Relaxed crystal structures

BaNb2Te4 (Pmm2), relaxed in r2SCAN+rVV10:
{"group": "Pmm2", "cell": {"a": 3.89, "b": 8.591, "c": 6.457}, "sites": [["Nb", "1a", 0, 0, 0], ["Nb", "1c", 0.5, 0, 0.4918], ["Te", "2g", 0, 0.2078, 0.329], ["Te", "2h", 0.5, 0.2011, 0.8364], ["Ba", "1b", 0, 0.5, 0.6822]]}

NbTeI (C2/m), relaxed in r2SCAN+rVV10:
{"group": "C2/m", "cell": {"a": 15.575, "b": 3.656, "c": 6.6, "beta": 111.76}, "sites": [["Nb", "4i", 0.7555, 0, 0.1843], ["Te", "4i", 0.3935, 0, 0.2043], ["I", "4i", 0.8566, 0, 0.6725]]}

NbTeI (R3m), relaxed in r2SCAN+rVV10:
{"group": "R3m", "cell": {"a": 3.666, "c": 21.52}, "sites": [["Nb", "3a", 0, 0, 0], ["Te", "3a", 0, 0, 0.4177], ["I", "3a", 0, 0, 0.2461]]}

Nb2TeSI2 (Imm2), relaxed in r2SCAN+rVV10:
{"group": "Imm2", "cell": {"a": 7.581, "b": 8.036, "c": 10.649}, "sites": [["Nb", "4c", 0.1818, 0, 0], ["Nb", "4d", 0, 0.2135, 0.187], ["Te", "4c", 0.2629, 0, 0.2514], ["S", "4d", 0, 0.2467, 0.9654], ["I", "4c", 0.2496, 0, 0.7137], ["I", "4d", 0, 0.2703, 0.47]]}

TaNbTe2I2 (Cm), relaxed in r2SCAN+rVV10:
{"group": "Cm", "cell": {"a": 13.49, "b": 7.759, "c": 8.044, "beta": 124.18}, "sites": [["Nb", "2a", 0.1034, 0, 0.3102], ["Nb", "2a", 0.0861, 0, 0.8819], ["Ta", "4b", 0.8999, 0.1856, 0.8825], ["Te", "2a", 0.8539, 0, 0.5609], ["Te", "2a", 0.8655, 0, 0.1341], ["Te", "4b", 0.1356, 0.2694, 0.1361], ["I", "2a", 0.3657, 0, 0.0906], ["I", "2a", 0.373, 0, 0.6288], ["I", "4b", 0.1295, 0.2452, 0.6266]]}

NbMoTe2I2 (Imm2), relaxed in r2SCAN+rVV10:
{"group": "Imm2", "cell": {"a": 7.663, "b": 8.001, "c": 11.047}, "sites": [["Mo", "4c", 0.1863, 0, 0], ["Nb", "4d", 0, 0.2079, 0.1937], ["Te", "4c", 0.2699, 0, 0.2349], ["Te", "4d", 0, 0.2745, 0.9568], ["I", "4c", 0.2523, 0, 0.7289], ["I", "4d", 0, 0.2683, 0.4697]]}

Nb2TeI3 (C2/m), relaxed in r2SCAN+rVV10:
{"group": "C2/m", "cell": {"a": 12.908, "b": 7.734, "c": 9.661, "beta": 131.14}, "sites": [["Nb", "4g", 0, 0.1869, 0], ["Nb", "4i", 0.2143, 0, 0.0152], ["Te", "4i", 0.2187, 0, 0.3005], ["I", "4i", 0.6874, 0, 0.1941], ["I", "8j", 0.954, 0.2564, 0.2483]]}

NbTeI (Cm), relaxed in r2SCAN+rVV10:
{"group": "Cm", "cell": {"a": 6.695, "b": 11.444, "c": 6.953, "beta": 90.48}, "sites": [["Nb", "2a", 0.268, 0, 0], ["Nb", "4b", 0.8929, 0.1312, 0.0067], ["Te", "2a", 0.0208, 0, 0.3098], ["Te", "4b", 0.1868, 0.1756, 0.7512], ["I", "2a", 0.6621, 0, 0.7543], ["I", "4b", 0.0196, 0.3341, 0.2386]]}

TaNbTe2I2 (Cm), relaxed in r2SCAN+rVV10:
{"group": "Cm", "cell": {"a": 15.603, "b": 3.639, "c": 6.58, "beta": 111.21}, "sites": [["Nb", "2a", 0.7555, 0, 0.1843], ["Ta", "2a", 0.2447, 0, 0.8199], ["Te", "2a", 0.3939, 0, 0.2016], ["Te", "2a", 0.6066, 0, 0.7974], ["I", "2a", 0.8553, 0, 0.6723], ["I", "2a", 0.1445, 0, 0.3337]]}

TaNbTe2I2 (C2/m), relaxed in r2SCAN+rVV10:
{"group": "C2/m", "cell": {"a": 15.587, "b": 3.641, "c": 13.158, "beta": 111.02}, "sites": [["Ta", "4i", 0.7552, 0, 0.0903], ["Nb", "4i", 0.7556, 0, 0.5917], ["Te", "4i", 0.3939, 0, 0.1013], ["Te", "4i", 0.3934, 0, 0.6], ["I", "4i", 0.8553, 0, 0.3329], ["I", "4i", 0.8554, 0, 0.8356]]}

TaNbTe2I2 (Imm2), relaxed in r2SCAN+rVV10:
{"group": "Imm2", "cell": {"a": 7.719, "b": 8.122, "c": 11.106}, "sites": [["Ta", "4c", 0.1832, 0, 0], ["Nb", "4d", 0, 0.2138, 0.1875], ["Te", "4c", 0.2601, 0, 0.2379], ["Te", "4d", 0, 0.279, 0.9513], ["I", "4c", 0.2532, 0, 0.7239], ["I", "4d", 0, 0.2706, 0.4672]]}
